Relaxed structures from a DFT study of these cases:
- an O vacancy with 2 N in place of 2 O beside it near the interface of amorphous Al2O3 on amorphous InGaZn4O7
- an O vacancy near the interface of amorphous Al2O3 on amorphous InGaZn4O7

They can include metastable forms and reference structures, such as a clean host or a free molecule. Learned potentials proposed many of the starting structures, and made any amorphous part.

A periodic cell (Al52Ga11In11N2O152Zn44, charge +2), relaxed in r2SCAN:
272
Lattice="11 0 0 0 11 0 0 0 25.5228" pbc="T T T"
O 2.238 0.328 0.041
Zn 3.631 4.412 0.037
Al 3.678 1.359 0.063
Zn 0.613 1.343 0.221
O 5.594 3.947 0.165
O 8.609 7.75 0.177
Al 10.745 4.589 0.338
Zn 2.314 6.967 0.348
Zn 10.572 7.913 0.391
Zn 5.142 8.646 0.361
Ga 6.7 0.509 0.511
In 7.597 5.818 0.635
O 7.057 9.736 0.584
O 3.258 8.836 0.784
Zn 8.662 2.334 1.413
O 3.031 5.605 1.447
O 6.059 7.201 1.427
O 3.998 1.895 1.722
O 10.456 1.569 1.841
O 6.916 1.378 2.127
O 7.792 4.012 2.067
O 10.886 4.489 2.133
O 0.892 7.622 2.073
In 7.774 8.461 2.133
In 5.744 3.206 2.266
Zn 4.5 6.536 2.372
Zn 1.376 5.724 2.566
O 8.766 6.637 2.615
Zn 2.374 8.904 2.61
Zn 10.708 10.922 2.832
Ga 3.063 0.961 3.045
O 9.54 9.383 3.014
O 1.681 10.686 3.068
Zn 0.341 2.813 3.169
O 4.916 4.889 3.325
Zn 10.482 7.669 3.484
O 3.801 7.901 3.628
In 8.935 4.841 3.669
O 6.955 9.566 3.691
Zn 6.345 0.606 3.834
O 2.17 2.439 3.812
O 4.422 10.984 3.816
O 5.481 2.497 4.409
Zn 5.234 8.989 4.44
O 1.937 5.461 4.459
In 3.447 3.871 4.596
O 10.189 3.388 4.713
Ga 8.653 9.991 4.663
O 10.278 0.171 4.843
O 0.939 8.383 4.816
Zn 5.734 5.779 4.853
O 9.931 6.334 5.125
Zn 2.613 7.291 5.074
Zn 1.063 10.349 5.174
O 7.547 5.021 5.313
O 7.651 0.413 5.406
O 6.343 7.398 5.619
Zn 4.324 0.613 5.665
In 0.354 4.855 5.773
Zn 9.397 1.582 5.933
O 8.895 8.651 5.93
Ga 8.111 6.861 6.005
O 4.615 4.66 6.093
O 2.459 0.337 6.164
In 6.428 3.262 6.186
O 4.947 9.758 6.231
In 10.787 7.982 6.557
O 1.728 3.62 6.757
O 3.231 7.687 6.865
Zn 6.598 10.728 6.909
Zn 1.462 1.691 6.987
O 5.409 1.446 7.098
O 8.168 2.487 7.177
Zn 5.336 8.113 7.242
Zn 2.9 9.631 7.285
O 0.831 9.528 7.408
O 0.486 6.199 7.516
O 10.667 1.514 7.628
O 8.572 6.801 7.868
Zn 4.573 5.079 7.977
O 6.145 3.987 8.26
Zn 2.268 6.85 8.274
O 6.691 9.505 8.413
Zn 10.979 10.805 8.54
Zn 4.136 1.211 8.55
Zn 9.625 2.855 8.589
Ga 1.833 3.873 8.599
O 5.503 6.713 8.562
Zn 6.876 2.247 8.735
Zn 7.19 5.563 8.875
Zn 10.11 5.716 8.949
O 3.788 10.318 8.906
O 2.524 2.19 8.983
O 3.018 5.157 9.161
In 8.23 8.421 9.329
O 8.687 4.412 9.449
O 0.285 4.04 9.557
O 9.501 10.083 9.665
O 5.608 1.294 9.947
O 2.108 7.795 9.909
Zn 5.61 10.18 9.995
O 8.441 1.945 10.13
O 1.085 0.013 10.183
O 10.165 7.064 10.398
Zn 5.354 7.284 10.368
O 7.351 6.949 10.61
In 2.746 9.641 10.614
Ga 8.46 0.238 10.765
In 1.993 1.748 11.002
Ga 8.253 3.578 11.11
Ga 0.849 7.275 11.099
Zn 3.284 5.066 11.177
O 4.645 8.87 11.219
O 7.231 9.974 11.18
Ga 5.286 2.339 11.414
O 6.448 3.793 11.417
Zn 10.825 10.201 11.382
Zn 0.145 4.387 11.56
O 3.622 3.165 11.678
O 3.134 0.251 11.917
O 4.707 6.162 11.902
Zn 8.845 6.775 11.878
O 1.533 5.76 12.015
O 9.281 4.825 12.084
O 0.752 8.765 12.147
O 0.473 2.572 12.193
O 9.489 0.207 12.312
Zn 6.229 5.325 12.556
O 5.507 1.308 12.957
Zn 4.689 7.919 12.965
Zn 7.568 9.515 13.008
O 8.229 2.532 13.114
Ga 9.968 1.8 13.249
Al 3.957 0.479 13.426
O 8.792 7.956 13.505
O 2.977 7.548 13.792
Zn 10.771 8.444 13.813
Al 1.943 6.112 13.883
Zn 4.154 3.289 13.959
Zn 8.784 4.387 13.977
Zn 1.436 2.561 14.122
O 6.261 8.352 14.125
O 2.566 4.44 14.17
O 7.243 5.514 14.175
Ga 6.881 1.828 14.326
O 0.287 6.652 14.327
O 0.143 1.052 14.377
O 3.133 1.673 14.368
O 4.172 9.98 14.371
O 10.381 3.576 14.459
O 7.13 10.799 14.527
Al 7.624 7.297 14.92
Al 2.821 8.874 14.94
O 1.183 9.516 14.858
N 5.617 3.009 15.257
Al 5.765 9.781 15.27
Al 0.294 10.852 15.592
Al 6.155 4.934 15.839
O 8.072 1.698 15.855
O 9.645 10.115 15.931
O 4.416 5.326 15.958
O 2.039 6.154 16.023
Al 10.781 3.701 16.138
Al 2.769 4.535 16.061
Al 0.355 6.694 16.105
Al 8.072 10.943 16.115
O 1.51 3.214 16.171
O 6.542 6.687 16.199
O 9.087 7.33 16.247
O 5.424 0.169 16.542
O 3.325 8.42 16.563
O 6.833 9.166 16.64
Al 5.041 1.897 16.807
N 7.725 4.317 16.82
O 10.527 5.316 16.773
O 0.893 0.519 17.029
O 0.434 8.183 17.121
Al 9.755 8.77 17.089
O 10.003 2.762 17.321
Al 3.594 6.429 17.358
Al 1.692 1.963 17.458
Al 8.132 2.508 17.504
Al 8.903 5.648 17.493
O 3.447 1.628 17.703
O 3.091 4.652 17.846
Al 6.459 7.54 17.765
Al 2.063 8.669 17.847
O 7.806 0.154 17.883
O 6.223 2.541 18.031
Al 6.179 10.384 18.036
O 5.084 6.539 18.383
O 7.8 6.616 18.547
O 2.538 7.18 18.6
O 9.509 9.443 18.699
O 2.395 10.122 18.77
O 1.221 2.883 18.895
O 5.888 8.876 18.944
Al 10.3 3.101 19.133
O 9.314 4.664 19.065
Al 3.466 0.51 19.171
O 8.822 2.002 19.195
Al 9.02 0.212 19.303
O 5.225 0.291 19.334
Al 2.569 4.137 19.439
Al 5.819 3.11 19.655
O 4.008 3.065 20.041
O 6.527 4.706 20.022
O 1.217 5.275 20.032
Al 5.264 5.949 20.037
Al 8.231 5.633 20.124
O 0.839 8.464 20.056
Al 10.106 8.556 20.084
O 10.757 0.287 20.238
Al 2.119 6.947 20.303
O 9.379 7.048 20.426
Al 1.311 10.198 20.355
Al 5.063 8.68 20.529
O 3.649 5.57 20.603
O 7.829 10.802 20.59
O 2.547 0.496 20.726
Al 6.202 0.402 20.937
O 10.649 3.05 20.945
O 3.352 8.355 20.954
O 6.012 2.14 21.122
O 5.923 7.207 21.119
Al 0.67 4.391 21.432
O 5.352 10.003 21.633
Al 10.83 1.443 21.675
O 9.636 9.22 21.665
Al 4.344 2.658 21.814
O 2.28 3.77 22.039
O 8.457 5.563 21.995
O 1.89 6.636 22.11
Al 9.097 7.308 22.172
Al 8.48 10.489 22.248
O 1.054 10.089 22.303
Al 2.444 0.345 22.53
O 9.315 1.14 22.53
Al 3.365 5.346 22.491
O 4.061 1.163 22.73
Al 3.026 8.091 22.727
O 4.79 4.106 22.789
O 1.16 1.623 22.932
O 6.889 0.36 22.964
O 10.861 4.827 22.962
Al 6.04 7.252 23.04
O 7.7 7.972 22.971
O 4.28 6.857 23.111
Al 9.026 4.6 23.328
O 10.505 7.502 23.262
Al 10.699 9.329 23.34
O 7.624 3.402 23.387
Al 5.125 10.58 23.38
Al 7.969 1.685 23.546
O 3.323 9.875 23.485
Al 0.889 6.364 23.648
Al 1.731 3.265 23.774
O 9.027 9.957 23.907
Al 6.107 4.243 23.978
O 2.361 5.107 24.081
O 5.824 8.888 24.082
O 6.604 5.91 24.167
O 2.009 7.876 24.207
Al 7.763 8.892 24.553
O 3.115 2.744 24.75
Al 2.188 9.589 25.007
O 5.104 0.425 25.087
O 0.476 3.168 25.109
O 9.134 4.746 25.119
O 0.367 9.555 25.054
O 8.06 1.495 25.276
O 0.412 6.155 25.417

A periodic cell (Al52Ga11In11N2O152Zn44, charge +4), relaxed in r2SCAN:
272
Lattice="11 0 0 0 11 0 0 0 25.5228" pbc="T T T"
O 2.245 0.348 0.079
Al 3.686 1.379 0.083
Zn 3.642 4.43 0.069
Zn 0.608 1.341 0.241
O 5.605 3.968 0.17
O 8.614 7.755 0.179
Al 10.736 4.59 0.371
Zn 2.299 6.99 0.394
Zn 10.572 7.926 0.426
Zn 5.149 8.663 0.372
Ga 6.716 0.518 0.521
O 7.067 9.743 0.587
In 7.593 5.821 0.656
O 3.27 8.853 0.806
Zn 8.664 2.338 1.419
O 6.058 7.216 1.438
O 3.03 5.618 1.462
O 4.013 1.904 1.743
O 10.454 1.569 1.851
O 6.929 1.378 2.134
O 7.8 4.012 2.072
O 0.904 7.627 2.099
In 7.782 8.464 2.133
O 10.886 4.487 2.165
In 5.76 3.211 2.272
Zn 4.509 6.531 2.384
Zn 1.382 5.719 2.589
O 8.753 6.634 2.614
Zn 2.402 8.9 2.626
Zn 10.701 10.908 2.794
Ga 3.069 0.964 3.044
O 9.557 9.365 3.01
O 1.684 10.681 3.061
Zn 0.336 2.794 3.187
O 4.904 4.878 3.332
Zn 10.49 7.651 3.509
O 3.817 7.9 3.645
In 8.945 4.835 3.67
O 6.972 9.603 3.685
Zn 6.333 0.621 3.847
O 2.163 2.414 3.835
O 4.408 10.988 3.851
O 5.532 2.489 4.386
Zn 5.279 8.954 4.432
O 1.953 5.47 4.474
In 3.433 3.859 4.612
O 10.185 3.364 4.734
Ga 8.674 9.987 4.652
O 10.294 0.162 4.825
Zn 5.733 5.769 4.85
O 0.948 8.38 4.861
O 9.945 6.326 5.11
Zn 2.63 7.302 5.094
Zn 1.094 10.335 5.075
O 7.551 5.028 5.307
O 7.685 0.419 5.412
O 6.33 7.394 5.619
Zn 4.274 0.525 5.713
In 0.371 4.825 5.762
Zn 9.395 1.548 5.927
O 8.893 8.646 5.912
Ga 8.109 6.855 5.979
O 4.628 4.64 6.087
O 2.417 0.212 6.219
In 6.431 3.247 6.161
O 5.039 9.752 6.206
In 10.77 7.959 6.582
O 1.786 3.538 6.683
Zn 1.42 1.631 6.929
O 3.275 7.716 6.883
Zn 6.625 10.753 6.922
O 5.381 1.43 7.078
O 8.155 2.454 7.156
Zn 5.317 8.146 7.25
Zn 2.763 9.587 7.449
O 0.54 6.152 7.467
O 10.643 1.443 7.597
O 0.792 9.374 7.628
O 8.597 6.819 7.835
Zn 4.598 5.07 7.96
O 6.182 4 8.225
Zn 2.285 6.789 8.244
O 6.624 9.496 8.424
Ga 1.902 3.791 8.526
O 5.523 6.715 8.536
Zn 4.151 1.173 8.56
Zn 9.646 2.837 8.56
Zn 10.956 10.781 8.61
Zn 6.901 2.281 8.755
Zn 7.216 5.564 8.869
Zn 10.145 5.682 8.901
O 2.535 2.121 9.002
O 3.785 10.291 8.98
O 3.058 5.068 9.145
In 8.215 8.429 9.251
O 0.309 3.948 9.4
O 8.705 4.416 9.37
O 9.428 10.073 9.683
O 5.6 1.359 9.948
O 2.42 7.649 9.922
O 8.451 1.974 10.068
Zn 5.598 10.216 10.056
O 1.042 10.931 10.248
O 10.376 7.07 10.253
Zn 5.219 7.348 10.297
O 7.374 6.944 10.56
In 2.727 9.608 10.719
Ga 8.48 0.306 10.805
In 1.969 1.658 10.985
Ga 1.031 7.22 11.018
Ga 8.324 3.561 11.132
Zn 3.374 5.069 11.167
Zn 0.318 4.33 11.335
O 4.668 8.887 11.309
O 7.137 10.19 11.257
Ga 5.369 2.405 11.419
O 6.513 3.874 11.367
Zn 10.689 9.972 11.412
Zn 9.026 6.915 11.729
O 3.7 3.185 11.787
O 9.521 4.81 11.819
O 4.796 6.166 11.876
O 3.172 0.294 11.991
O 1.604 5.703 12.011
O 1.098 8.767 12.013
O 9.654 0.413 12.21
O 0.649 2.639 12.229
Zn 6.597 5.657 12.184
O 9.33 8.632 12.648
O 5.549 1.393 13.027
O 8.239 2.575 12.993
Zn 4.644 7.816 12.999
Zn 7.669 9.534 12.986
Ga 10.033 1.949 13.22
Al 4.065 0.399 13.451
O 7.935 6.159 13.495
Zn 9.539 5.122 13.74
Zn 10.966 8.57 13.662
Zn 4.144 3.361 13.773
Al 1.785 6.037 13.9
O 2.904 7.421 13.85
O 0.01 6.612 14.091
Zn 1.504 2.601 14.164
O 2.547 4.375 14.233
O 6.317 8.175 14.209
Ga 6.903 2.174 14.254
O 4.206 9.82 14.332
O 0.228 1.133 14.359
O 10.389 3.588 14.39
O 7.128 10.615 14.559
O 3.33 1.476 14.681
Al 7.615 7.145 14.945
O 1.217 9.525 14.857
Al 2.809 8.771 14.959
N 5.452 3.065 15.267
Al 5.789 9.612 15.271
Al 0.362 10.915 15.551
O 8.056 1.841 15.739
O 9.117 7.703 15.834
Al 8.153 0.102 15.872
O 1.54 6.031 15.852
O 9.698 10.306 15.918
O 4.247 5.604 15.97
Al 10.885 6.739 15.955
Al 10.637 3.735 16.092
Al 2.594 4.652 16.099
Al 5.751 4.724 16.134
O 7.108 5.892 16.08
Al 4.386 1.566 16.155
O 1.386 3.259 16.227
O 5.275 0.052 16.451
O 9.934 5.321 16.531
O 3.191 8.279 16.602
O 6.562 8.887 16.755
Al 9.723 8.912 17.008
O 0.851 0.51 17.058
O 0.305 8.138 17.104
O 9.894 2.801 17.317
Al 3.613 6.549 17.439
Al 1.57 1.986 17.481
N 6.88 3.979 17.457
Al 8.382 5.292 17.51
O 3.335 1.62 17.626
Al 8.261 2.061 17.593
O 7.734 0.221 17.651
O 3.037 4.746 17.837
Al 1.909 8.616 17.91
Al 6.094 10.444 17.973
Al 6.471 7.688 18.074
O 6.636 2.8 18.188
O 5.127 6.594 18.411
O 7.806 6.648 18.54
O 2.516 7.17 18.663
O 9.451 9.45 18.687
O 2.424 10.092 18.761
O 1.163 2.921 18.91
Al 3.456 0.529 19.131
O 9.145 4.554 19.077
O 5.869 9.03 19.1
O 8.987 1.803 19.229
Al 10.268 3.11 19.174
O 5.253 0.465 19.25
Al 2.53 4.177 19.423
Al 9.172 0.093 19.472
Al 5.797 3.199 19.785
O 3.991 3.127 20.013
O 0.832 8.461 19.971
O 6.495 4.792 20.121
O 1.194 5.269 20.072
Al 5.235 6.016 20.118
Al 10.103 8.511 20.053
Al 8.26 5.639 20.18
O 10.836 0.23 20.305
Al 2.1 6.933 20.356
O 9.406 7.015 20.447
Al 1.389 10.147 20.395
O 3.621 5.622 20.63
Al 4.987 8.758 20.626
O 7.808 10.79 20.586
O 2.588 0.496 20.725
Al 6.192 0.449 20.919
O 10.639 3.047 20.974
O 3.279 8.415 20.999
O 5.963 2.172 21.175
O 5.879 7.295 21.153
Al 0.682 4.368 21.474
O 9.63 9.217 21.627
O 5.271 10.124 21.637
Al 10.836 1.438 21.707
Al 4.217 2.71 21.853
O 8.462 5.579 22.034
O 2.317 3.734 22.059
O 1.869 6.648 22.146
Al 9.101 7.325 22.192
O 1.106 10.024 22.312
Al 8.455 10.462 22.267
O 9.302 1.124 22.511
Al 3.362 5.384 22.543
Al 2.453 0.343 22.551
O 4.021 1.212 22.782
O 4.781 4.15 22.793
Al 2.985 8.131 22.78
O 6.894 0.361 22.972
O 1.155 1.605 22.951
O 10.872 4.815 22.99
O 7.693 8.01 22.963
O 4.26 6.901 23.133
Al 6.028 7.29 23.084
O 10.504 7.513 23.278
O 7.625 3.408 23.39
Al 9.03 4.602 23.359
Al 10.719 9.331 23.367
Al 5.12 10.632 23.41
O 3.326 9.898 23.529
Al 7.974 1.688 23.55
Al 0.876 6.367 23.688
Al 1.727 3.271 23.822
O 9.048 9.952 23.905
Al 6.11 4.261 23.981
O 2.347 5.112 24.095
O 5.821 8.919 24.085
O 6.599 5.934 24.174
O 1.988 7.89 24.252
Al 7.774 8.904 24.568
O 3.115 2.769 24.786
O 5.115 0.455 25.104
O 0.466 3.17 25.134
O 9.13 4.748 25.142
O 0.368 9.583 25.082
Al 2.19 9.614 25.052
O 8.08 1.493 25.276
O 0.4 6.159 25.448

A periodic cell (Al52Ga11In11N2O152Zn44, charge +4), relaxed in r2SCAN:
272
Lattice="11 0 0 0 11 0 0 0 25.5228" pbc="T T T"
O 2.24 0.313 0.074
Al 3.678 1.347 0.071
Zn 3.639 4.376 0.06
Zn 0.62 1.348 0.206
O 5.594 3.936 0.17
Zn 2.408 6.883 0.226
O 8.62 7.756 0.195
Al 10.745 4.598 0.341
Zn 10.597 7.913 0.41
Zn 5.15 8.652 0.361
Ga 6.709 0.51 0.497
In 7.597 5.831 0.632
O 7.058 9.735 0.587
O 3.258 8.797 0.767
Zn 8.665 2.341 1.396
O 3.037 5.603 1.456
O 6.063 7.213 1.455
O 4.001 1.89 1.733
O 10.463 1.577 1.838
O 6.928 1.373 2.115
O 7.798 4.026 2.058
O 10.879 4.503 2.143
O 0.852 7.643 2.111
In 7.78 8.479 2.134
In 5.761 3.204 2.257
Zn 4.503 6.529 2.381
Zn 1.364 5.764 2.542
Zn 2.371 8.882 2.567
O 8.752 6.666 2.665
Zn 10.709 10.926 2.798
Ga 3.058 0.965 3.045
O 9.54 9.402 3.032
O 1.686 10.673 3.073
Zn 0.33 2.822 3.168
O 4.894 4.868 3.342
Zn 10.462 7.666 3.512
O 3.801 7.906 3.636
In 8.929 4.843 3.665
O 6.96 9.625 3.704
Zn 6.351 0.622 3.833
O 2.158 2.428 3.833
O 4.416 0.005 3.855
O 5.597 2.47 4.372
Zn 5.258 8.961 4.423
O 1.915 5.494 4.463
In 3.388 3.904 4.596
O 10.173 3.381 4.728
Ga 8.679 10.001 4.669
O 10.293 0.186 4.844
Zn 5.725 5.76 4.859
O 0.926 8.39 4.865
Zn 2.606 7.324 5.083
Zn 1.087 10.35 5.105
O 9.916 6.341 5.152
O 7.538 5.023 5.319
O 7.695 0.441 5.428
O 6.317 7.388 5.629
Zn 4.299 0.555 5.705
In 0.339 4.858 5.775
Zn 9.407 1.576 5.945
O 8.869 8.663 5.939
Ga 8.1 6.859 6.004
O 4.618 4.602 6.09
O 2.434 0.279 6.198
In 6.438 3.244 6.164
O 5.029 9.75 6.208
In 10.754 7.977 6.586
O 1.727 3.61 6.737
O 3.259 7.727 6.887
Zn 6.633 10.73 6.918
Zn 1.466 1.684 6.98
O 5.402 1.428 7.086
O 8.168 2.466 7.192
Zn 5.32 8.143 7.263
Zn 2.775 9.619 7.38
O 0.5 6.19 7.522
O 0.787 9.466 7.523
O 10.656 1.51 7.609
O 8.577 6.806 7.867
Zn 4.583 5.052 7.966
O 6.18 3.989 8.241
Zn 2.271 6.841 8.273
O 6.656 9.469 8.41
O 5.508 6.697 8.532
Zn 4.137 1.197 8.555
Zn 9.657 2.856 8.62
Ga 1.837 3.865 8.582
Zn 10.954 10.818 8.565
Zn 6.892 2.251 8.751
Zn 7.208 5.564 8.883
O 3.784 10.303 8.916
O 2.519 2.176 8.964
Zn 10.122 5.714 8.951
O 3.032 5.143 9.141
In 8.239 8.419 9.336
O 8.695 4.41 9.45
O 0.289 4.021 9.546
O 9.476 10.095 9.672
O 5.616 1.296 9.937
O 2.141 7.774 9.919
Zn 5.603 10.175 10.014
O 8.447 1.944 10.131
O 1.08 0.017 10.192
O 10.163 7.075 10.388
Zn 5.342 7.271 10.352
O 7.344 6.936 10.591
In 2.736 9.631 10.643
Ga 8.45 0.244 10.786
In 1.999 1.749 10.997
Ga 8.255 3.57 11.125
Ga 0.85 7.276 11.086
Zn 3.28 5.066 11.167
O 4.651 8.858 11.215
O 7.221 9.973 11.185
Ga 5.286 2.34 11.409
O 6.446 3.796 11.393
Zn 10.823 10.215 11.402
Zn 0.15 4.382 11.562
O 3.622 3.165 11.669
O 3.151 0.256 11.912
O 4.707 6.161 11.886
Zn 8.846 6.775 11.87
O 1.532 5.759 12.003
O 9.286 4.831 12.076
O 0.771 8.771 12.134
O 0.479 2.57 12.191
O 9.481 0.207 12.328
Zn 6.232 5.326 12.539
O 5.514 1.313 12.954
Zn 4.7 7.915 12.966
Zn 7.573 9.51 13.017
O 8.23 2.539 13.093
Ga 9.973 1.81 13.255
Al 3.967 0.474 13.428
O 8.798 7.951 13.495
O 2.987 7.546 13.789
Zn 10.786 8.445 13.805
Zn 4.154 3.291 13.945
Al 1.948 6.114 13.863
Zn 8.789 4.394 13.969
Zn 1.447 2.555 14.117
O 6.267 8.338 14.139
O 2.573 4.444 14.165
O 7.237 5.507 14.166
Ga 6.883 1.831 14.312
O 0.297 6.655 14.322
O 0.155 1.051 14.373
O 3.147 1.674 14.371
O 10.378 3.569 14.448
O 4.181 9.975 14.37
O 7.133 10.794 14.532
Al 7.636 7.29 14.916
Al 2.831 8.869 14.943
O 1.196 9.52 14.861
N 5.615 3.009 15.252
Al 5.767 9.778 15.282
Al 0.297 10.85 15.587
O 8.078 1.72 15.835
Al 6.158 4.912 15.813
O 9.647 10.115 15.917
O 4.424 5.32 15.971
O 2.052 6.159 16.025
Al 10.783 3.706 16.125
Al 2.767 4.539 16.054
Al 0.371 6.697 16.099
Al 8.092 10.969 16.098
O 1.51 3.217 16.162
O 6.552 6.656 16.204
O 9.074 7.329 16.244
O 5.429 0.168 16.54
O 3.326 8.41 16.569
O 6.806 9.139 16.657
Al 5.037 1.891 16.805
N 7.755 4.318 16.812
O 10.534 5.321 16.761
O 0.851 0.551 17.037
O 0.428 8.186 17.11
Al 9.748 8.772 17.082
O 9.989 2.778 17.313
Al 3.587 6.449 17.354
Al 1.696 1.979 17.462
Al 8.12 2.491 17.512
Al 8.921 5.658 17.496
O 3.443 1.63 17.696
O 3.091 4.656 17.841
Al 6.45 7.551 17.772
O 7.81 0.17 17.861
Al 2.051 8.667 17.852
O 6.223 2.55 18.021
Al 6.183 10.384 18.038
O 5.075 6.55 18.382
O 7.791 6.607 18.537
O 2.525 7.176 18.599
O 9.501 9.447 18.689
O 2.371 10.142 18.744
O 1.218 2.899 18.891
O 5.896 8.882 18.959
Al 10.303 3.108 19.14
O 9.319 4.67 19.061
Al 3.466 0.513 19.171
O 8.829 2.003 19.189
Al 9.024 0.212 19.302
O 5.226 0.301 19.327
Al 2.577 4.149 19.453
Al 5.816 3.11 19.653
O 4.005 3.063 20.042
O 6.523 4.708 20.012
O 1.211 5.278 20.03
Al 5.258 5.952 20.036
O 0.832 8.469 20.042
Al 8.221 5.625 20.127
Al 10.097 8.557 20.076
O 10.752 0.292 20.234
Al 2.107 6.952 20.302
O 9.361 7.051 20.41
Al 1.298 10.204 20.352
Al 5.063 8.679 20.535
O 3.642 5.565 20.597
O 7.826 10.806 20.581
O 2.546 0.49 20.721
Al 6.2 0.404 20.94
O 10.65 3.054 20.946
O 3.344 8.358 20.942
O 6.016 2.145 21.12
O 5.916 7.203 21.125
Al 0.665 4.399 21.437
O 5.345 10.006 21.632
Al 10.829 1.446 21.678
O 9.626 9.217 21.657
Al 4.356 2.658 21.818
O 8.456 5.563 21.991
O 2.271 3.785 22.053
O 1.882 6.632 22.106
Al 9.086 7.312 22.163
Al 8.477 10.494 22.242
O 1.049 10.088 22.297
Al 2.444 0.345 22.526
O 9.312 1.143 22.523
Al 3.363 5.351 22.495
O 4.061 1.165 22.728
Al 3.016 8.106 22.713
O 4.787 4.111 22.792
O 1.16 1.622 22.935
O 6.886 0.364 22.957
O 10.858 4.834 22.968
Al 6.033 7.257 23.047
O 7.697 7.964 22.98
O 4.268 6.871 23.112
Al 9.023 4.606 23.331
O 10.492 7.504 23.257
Al 10.694 9.33 23.338
O 7.622 3.41 23.391
Al 5.123 10.583 23.379
Al 7.967 1.691 23.536
O 3.317 9.88 23.486
Al 0.864 6.37 23.637
Al 1.729 3.263 23.778
O 9.025 9.958 23.902
Al 6.105 4.245 23.982
O 2.376 5.122 24.101
O 5.824 8.892 24.083
O 6.588 5.916 24.183
O 1.989 7.888 24.186
Al 7.77 8.889 24.555
O 3.105 2.73 24.759
Al 2.185 9.584 25.009
O 5.104 0.421 25.09
O 0.475 3.177 25.113
O 9.136 4.762 25.121
O 0.364 9.555 25.054
O 8.069 1.495 25.265
O 0.429 6.161 25.425
